Relaxed crystal structures

Ti36Si18C18Cl (Amm2), no spin, relaxed in r2SCAN:
{"group": "Amm2", "cell": {"a": 12.692, "b": 9.268, "c": 15.986}, "sites": [["Cl", "2a", 0, 0, 0.7855], ["Si", "2a", 0, 0, -0.0066], ["Si", "2a", 0, 0, 0.1381], ["Si", "2a", 0, 0, 0.421], ["Si", "4d", 0, 0.3276, 0.1139], ["Si", "4d", 0, 0.2546, 0.4608], ["Si", "4d", 0, 0.3424, 0.7767], ["Si", "2b", 0.5, 0, 0.2211], ["Si", "2b", 0.5, 0, 0.5609], ["Si", "2b", 0.5, 0, 0.8856], ["Si", "4e", 0.5, 0.3458, 0.2211], ["Si", "4e", 0.5, 0.3251, 0.5542], ["Si", "4e", 0.5, 0.3264, 0.8919], ["Ti", "4c", 0.1663, 0, 0.225], ["Ti", "4c", 0.1516, 0, 0.5527], ["Ti", "4c", 0.1562, 0, 0.8914], ["Ti", "8f", 0.1553, 0.3275, 0.2219], ["Ti", "8f", 0.1564, 0.3358, 0.5562], ["Ti", "8f", 0.1633, 0.3373, 0.8869], ["Ti", "4c", 0.3433, 0, 0.1105], ["Ti", "4c", 0.345, 0, 0.4464], ["Ti", "4c", 0.3356, 0, 0.7771], ["Ti", "8f", 0.3378, 0.3352, 0.1112], ["Ti", "8f", 0.3404, 0.334, 0.4445], ["Ti", "8f", 0.3457, 0.3296, 0.7778], ["C", "4c", 0.2518, 0, 0.0001], ["C", "4c", 0.2583, 0, 0.3337], ["C", "4c", 0.2422, 0, 0.6662], ["C", "8f", 0.2503, 0.3342, 0.0004], ["C", "8f", 0.2471, 0.3344, 0.3333], ["C", "8f", 0.2521, 0.333, 0.667]]}
